Relaxed structures from a DFT study of Mo (Im-3m); in tension along [100]

They can include metastable forms, forms that only their symmetry keeps from distorting, and reference structures, such as a clean host or a free molecule. Many lattices were held, and may come from another functional.

The crystal (Mo), relaxed in r2SCAN with its tensile strain held at 1% and its other strains free:
{"group": "I4/mmm", "cell": {"a": 3.143, "c": 3.183}, "sites": [["Mo", "2a", 0, 0, 0]]}

The crystal (Mo), relaxed in r2SCAN with its tensile strain held at 2.5% and its other strains free:
{"group": "I4/mmm", "cell": {"a": 3.132, "c": 3.23}, "sites": [["Mo", "2a", 0, 0, 0]]}

The crystal (Mo), relaxed in r2SCAN with its tensile strain held at 5% and its other strains free:
{"group": "I4/mmm", "cell": {"a": 3.115, "c": 3.309}, "sites": [["Mo", "2a", 0, 0, 0]]}

The crystal (Mo), relaxed in r2SCAN with its tensile strain held at 7.5% and its other strains free:
{"group": "I4/mmm", "cell": {"a": 3.096, "c": 3.388}, "sites": [["Mo", "2a", 0, 0, 0]]}

The crystal (Mo), relaxed in r2SCAN with its tensile strain held at 10% and its other strains free:
{"group": "I4/mmm", "cell": {"a": 3.076, "c": 3.467}, "sites": [["Mo", "2a", 0, 0, 0]]}

The crystal (Mo), relaxed in r2SCAN with its tensile strain held at 15% and its other strains free:
{"group": "I4/mmm", "cell": {"a": 3.02, "c": 3.624}, "sites": [["Mo", "2a", 0, 0, 0]]}

The crystal (Mo), relaxed in r2SCAN with its tensile strain held at 12.5% and its other strains free:
{"group": "I4/mmm", "cell": {"a": 3.051, "c": 3.545}, "sites": [["Mo", "2a", 0, 0, 0]]}

The crystal (Mo), relaxed in PBEsol with its tensile strain held at 1% and its other strains free:
{"group": "I4/mmm", "cell": {"a": 3.123, "c": 3.162}, "sites": [["Mo", "2a", 0, 0, 0]]}

The crystal (Mo), relaxed in PBEsol with its tensile strain held at 2.5% and its other strains free:
{"group": "I4/mmm", "cell": {"a": 3.111, "c": 3.209}, "sites": [["Mo", "2a", 0, 0, 0]]}

The crystal (Mo), relaxed in PBEsol with its tensile strain held at 5% and its other strains free:
{"group": "I4/mmm", "cell": {"a": 3.092, "c": 3.287}, "sites": [["Mo", "2a", 0, 0, 0]]}

The crystal (Mo), relaxed in PBEsol with its tensile strain held at 7.5% and its other strains free:
{"group": "I4/mmm", "cell": {"a": 3.073, "c": 3.365}, "sites": [["Mo", "2a", 0, 0, 0]]}

The crystal (Mo), relaxed in PBEsol with its tensile strain held at 10% and its other strains free:
{"group": "I4/mmm", "cell": {"a": 3.051, "c": 3.443}, "sites": [["Mo", "2a", 0, 0, 0]]}

The crystal (Mo), relaxed in PBEsol with its tensile strain held at 15% and its other strains free:
{"group": "I4/mmm", "cell": {"a": 2.993, "c": 3.6}, "sites": [["Mo", "2a", 0, 0, 0]]}

The crystal (Mo), relaxed in PBEsol with its tensile strain held at 13.75% and its other strains free:
{"group": "I4/mmm", "cell": {"a": 3.01, "c": 3.561}, "sites": [["Mo", "2a", 0, 0, 0]]}

The crystal (Mo), relaxed in PBEsol with its tensile strain held at 12.5% and its other strains free:
{"group": "I4/mmm", "cell": {"a": 3.025, "c": 3.522}, "sites": [["Mo", "2a", 0, 0, 0]]}

The crystal (Mo), relaxed in PBEsol with its tensile strain held at 11.25% and its other strains free:
{"group": "I4/mmm", "cell": {"a": 3.039, "c": 3.483}, "sites": [["Mo", "2a", 0, 0, 0]]}

The crystal (Mo), relaxed in RPBE with its tensile strain held at 1% and its other strains free:
{"group": "I4/mmm", "cell": {"a": 3.168, "c": 3.207}, "sites": [["Mo", "2a", 0, 0, 0]]}

The crystal (Mo), relaxed in RPBE with its tensile strain held at 2.5% and its other strains free:
{"group": "I4/mmm", "cell": {"a": 3.156, "c": 3.255}, "sites": [["Mo", "2a", 0, 0, 0]]}

The crystal (Mo), relaxed in RPBE with its tensile strain held at 5% and its other strains free:
{"group": "I4/mmm", "cell": {"a": 3.137, "c": 3.334}, "sites": [["Mo", "2a", 0, 0, 0]]}

The crystal (Mo), relaxed in RPBE with its tensile strain held at 7.5% and its other strains free:
{"group": "I4/mmm", "cell": {"a": 3.118, "c": 3.414}, "sites": [["Mo", "2a", 0, 0, 0]]}

The crystal (Mo), relaxed in RPBE with its tensile strain held at 10% and its other strains free:
{"group": "I4/mmm", "cell": {"a": 3.097, "c": 3.493}, "sites": [["Mo", "2a", 0, 0, 0]]}

The crystal (Mo), relaxed in RPBE with its tensile strain held at 15% and its other strains free:
{"group": "I4/mmm", "cell": {"a": 3.039, "c": 3.652}, "sites": [["Mo", "2a", 0, 0, 0]]}

The crystal (Mo), relaxed in RPBE with its tensile strain held at 13.75% and its other strains free:
{"group": "I4/mmm", "cell": {"a": 3.057, "c": 3.612}, "sites": [["Mo", "2a", 0, 0, 0]]}

The crystal (Mo), relaxed in RPBE with its tensile strain held at 12.5% and its other strains free:
{"group": "I4/mmm", "cell": {"a": 3.071, "c": 3.573}, "sites": [["Mo", "2a", 0, 0, 0]]}

The crystal (Mo), relaxed in RPBE with its tensile strain held at 11.25% and its other strains free:
{"group": "I4/mmm", "cell": {"a": 3.085, "c": 3.533}, "sites": [["Mo", "2a", 0, 0, 0]]}
